Relaxed structures: F-43m SiGe(110) on P63/mmc CuAlO2(10-10)

3 cells of SiGe(110) on 2 of CuAlO2(10-10), with [001] along [1-210]; the film is strained by +2.5% and −3.7% in the plane and −0.1% along its normal. The learned potential PET-MAD placed the film on the substrate, for up to three pairs of terminations. DFT then relaxed up to 6 Å on each side of the interface, with the rest of the substrate held and the rest of the film rigid, and the same atoms of each slab alone.

The interface (Al32Cu32Ge36H6O64Si36), relaxed in r2SCAN+rVV10:
206
Lattice="5.667 0 0 0 11.297 0 0 0 57.6" pbc="T T F"
O 0 0.961 7.212
O 2.833 0.961 7.212
Cu 0 2.819 7.183
Cu 2.834 2.819 7.183
O 2.831 4.678 7.213
O 5.665 4.678 7.213
Al 1.416 0.203 8.03
Al 4.25 0.203 8.03
Al 1.415 5.437 8.029
Al 4.249 5.437 8.029
O 2.831 6.596 8.739
O 5.665 6.596 8.739
O 2.833 10.343 8.742
O 5.666 10.343 8.742
Cu 2.831 8.469 8.84
Cu 5.665 8.469 8.84
O 1.417 0.965 9.718
O 4.251 0.965 9.718
Cu 1.416 2.822 9.716
Cu 4.249 2.822 9.716
O 1.416 4.679 9.718
O 4.249 4.679 9.718
Al 2.833 5.67 10.476
Al 5.666 5.67 10.476
Al 0 11.273 10.477
Al 2.833 11.273 10.477
O 1.416 6.624 11.289
O 4.25 6.624 11.289
Cu 1.418 8.472 11.281
Cu 4.251 8.472 11.281
O 1.417 10.319 11.29
O 4.251 10.319 11.29
O 0 0.956 12.122
O 2.834 0.956 12.122
Cu 0.001 2.824 12.119
Cu 2.834 2.824 12.119
O 2.833 4.691 12.121
O 5.666 4.691 12.121
Al 1.417 0 12.939
Al 4.25 0 12.939
Al 1.417 5.649 12.939
Al 4.25 5.649 12.939
O 0 6.611 13.757
O 2.834 6.611 13.757
Cu 0 8.473 13.757
Cu 2.834 8.473 13.757
O 0 10.334 13.757
O 2.834 10.334 13.757
O 1.417 0.963 14.575
O 4.25 0.963 14.575
Cu 1.417 2.824 14.575
Cu 4.25 2.824 14.575
O 1.417 4.686 14.575
O 4.25 4.686 14.575
Al 0 0 15.393
Al 2.834 0 15.393
Al 0 5.649 15.393
Al 2.834 5.649 15.393
O 1.417 6.611 16.21
O 4.25 6.611 16.21
Cu 1.417 8.473 16.21
Cu 4.25 8.473 16.21
O 1.417 10.334 16.21
O 4.25 10.334 16.21
O 0 0.963 17.028
O 2.834 0.963 17.028
Cu 0 2.824 17.028
Cu 2.834 2.824 17.028
O 0 4.686 17.028
O 2.834 4.686 17.028
Al 1.417 0 17.846
Al 4.25 0 17.846
Al 1.417 5.649 17.846
Al 4.25 5.649 17.846
O 0 6.611 18.664
O 2.834 6.611 18.664
Cu 0 8.473 18.664
Cu 2.834 8.473 18.664
O 0 10.334 18.664
O 2.834 10.334 18.664
O 1.417 0.963 19.482
O 4.25 0.963 19.482
Cu 1.417 2.824 19.482
Cu 4.25 2.824 19.482
O 1.417 4.686 19.482
O 4.25 4.686 19.482
Al 0 0 20.3
Al 2.834 0 20.3
Al 0 5.649 20.3
Al 2.834 5.649 20.3
O 1.413 6.614 21.117
O 4.254 6.61 21.123
Cu 1.41 8.473 21.107
Cu 4.256 8.473 21.116
O 1.413 10.332 21.118
O 4.254 10.336 21.123
O 0.001 0.973 21.944
O 2.833 0.971 21.94
Cu 0.028 2.824 21.91
Cu 2.809 2.824 21.915
O 0.001 4.676 21.944
O 2.833 4.677 21.94
Al 1.408 0.003 22.744
Al 1.408 5.646 22.744
Al 4.258 0.04 22.776
Al 4.258 5.609 22.776
O 2.842 6.625 23.52
Cu 2.842 8.473 23.507
O 2.842 10.32 23.52
O 5.652 6.606 23.586
Cu 5.642 8.473 23.566
O 5.652 10.34 23.586
O 1.441 0.976 24.39
Cu 1.459 2.824 24.384
O 1.441 4.673 24.39
O 4.234 0.932 24.478
O 4.234 4.718 24.478
Al 2.8 5.732 25.137
Al 2.8 11.214 25.137
Al 0.045 0.039 25.256
Cu 3.833 2.825 25.345
Al 0.046 5.61 25.256
Cu 4.102 8.473 25.819
O 1.437 6.646 25.902
O 1.437 10.3 25.902
Cu 1.413 8.473 25.967
O 4.128 6.577 26.143
O 4.128 10.369 26.143
Ge 0.124 1.179 27.622
Si 4.06 2.825 27.596
Ge 0.124 4.47 27.623
Si 4.533 6.428 27.852
Si 4.533 10.518 27.852
Ge 0.015 8.473 28.074
Si 1.428 1.006 29.602
Si 1.428 4.642 29.602
Ge 2.898 6.518 29.604
Ge 2.898 10.427 29.604
Ge 2.919 2.824 29.66
Si 1.6 8.472 29.76
Ge 0.101 0.948 31.586
Si 4.315 2.824 31.584
Ge 0.101 4.7 31.586
Si 4.31 6.559 31.562
Ge 0.055 8.472 31.616
Si 4.31 10.386 31.562
Si 1.486 0.941 33.535
Ge 2.928 2.824 33.535
Si 1.486 4.707 33.535
Ge 2.928 6.589 33.535
Si 1.486 8.472 33.535
Ge 2.928 10.355 33.535
Ge 0.094 0.941 35.489
Si 4.32 2.824 35.489
Ge 0.094 4.707 35.489
Si 4.32 6.59 35.489
Ge 0.094 8.472 35.489
Si 4.32 10.355 35.489
Si 1.486 0.941 37.443
Ge 2.928 2.824 37.443
Si 1.486 4.707 37.443
Ge 2.928 6.589 37.443
Si 1.486 8.472 37.443
Ge 2.928 10.355 37.443
Ge 0.094 0.941 39.397
Si 4.32 2.824 39.397
Ge 0.094 4.707 39.397
Si 4.32 6.59 39.397
Ge 0.094 8.472 39.397
Si 4.32 10.355 39.397
Si 1.486 0.941 41.351
Ge 2.928 2.824 41.351
Si 1.486 4.707 41.351
Ge 2.928 6.589 41.351
Si 1.486 8.472 41.351
Ge 2.928 10.355 41.351
Ge 0.094 0.941 43.305
Si 4.32 2.824 43.305
Ge 0.094 4.707 43.305
Si 4.32 6.59 43.305
Ge 0.094 8.472 43.305
Si 4.32 10.355 43.305
Si 1.485 0.943 45.257
Ge 2.93 2.825 45.256
Si 1.485 4.708 45.257
Ge 2.93 6.59 45.256
Si 1.485 8.474 45.257
Ge 2.93 10.356 45.256
Ge 0.095 0.943 47.208
Si 4.324 2.827 47.208
Ge 0.095 4.709 47.208
Si 4.324 6.593 47.208
Ge 0.095 8.475 47.208
Si 4.324 10.358 47.208
Si 1.501 0.948 49.133
Ge 2.905 2.83 49.116
Si 1.501 4.713 49.133
Ge 2.905 6.596 49.116
Si 1.501 8.479 49.133
Ge 2.905 10.362 49.116
H 0.648 0.949 50.359
H 3.777 2.834 50.383
H 0.648 4.715 50.359
H 3.777 6.599 50.383
H 0.648 8.48 50.359
H 3.777 10.365 50.383

The strained slab of F-43m SiGe(110) alone (Ge36H6Si36), relaxed in r2SCAN+rVV10:
78
Lattice="5.667 0 0 0 11.297 0 0 0 38.4" pbc="T T F"
Ge 0.286 0.936 7.723
Ge 0.286 4.702 7.723
Ge 0.287 8.467 7.723
Si 4.747 2.819 8.507
Si 4.747 6.585 8.507
Si 4.747 10.35 8.507
Si 1.436 0.934 9.892
Si 1.436 4.7 9.893
Si 1.436 8.466 9.893
Ge 2.879 2.817 9.952
Ge 2.88 6.583 9.953
Ge 2.879 10.349 9.952
Ge 0.095 0.936 11.892
Si 4.31 2.818 11.912
Ge 0.095 4.701 11.892
Si 4.31 6.584 11.912
Ge 0.095 8.467 11.892
Si 4.31 10.35 11.912
Si 1.47 0.936 13.864
Ge 2.912 2.819 13.864
Si 1.47 4.702 13.864
Ge 2.912 6.584 13.864
Si 1.47 8.467 13.864
Ge 2.912 10.35 13.864
Ge 0.078 0.936 15.818
Si 4.304 2.819 15.818
Ge 0.078 4.701 15.818
Si 4.304 6.584 15.818
Ge 0.078 8.467 15.818
Si 4.304 10.35 15.818
Si 1.47 0.936 17.772
Ge 2.912 2.819 17.772
Si 1.47 4.702 17.772
Ge 2.912 6.584 17.772
Si 1.47 8.467 17.772
Ge 2.912 10.35 17.772
Ge 0.078 0.936 19.726
Si 4.304 2.819 19.726
Ge 0.078 4.701 19.726
Si 4.304 6.584 19.726
Ge 0.078 8.467 19.726
Si 4.304 10.35 19.726
Si 1.47 0.936 21.68
Ge 2.912 2.819 21.68
Si 1.47 4.702 21.68
Ge 2.912 6.584 21.68
Si 1.47 8.467 21.68
Ge 2.912 10.35 21.68
Ge 0.078 0.936 23.634
Si 4.304 2.819 23.634
Ge 0.078 4.701 23.634
Si 4.304 6.584 23.634
Ge 0.078 8.467 23.634
Si 4.304 10.35 23.634
Si 1.469 0.937 25.587
Ge 2.914 2.82 25.585
Si 1.469 4.703 25.587
Ge 2.914 6.585 25.585
Si 1.469 8.469 25.587
Ge 2.914 10.351 25.585
Ge 0.079 0.938 27.537
Si 4.308 2.822 27.537
Ge 0.079 4.704 27.537
Si 4.308 6.588 27.537
Ge 0.079 8.47 27.537
Si 4.308 10.353 27.537
Ge 2.889 2.825 29.446
Ge 2.889 6.591 29.446
Ge 2.889 10.357 29.446
Si 1.485 0.943 29.463
Si 1.485 4.708 29.463
Si 1.485 8.474 29.463
H 0.633 0.944 30.689
H 3.761 2.829 30.713
H 0.633 4.709 30.689
H 3.761 6.594 30.713
H 0.633 8.475 30.689
H 3.761 10.36 30.713
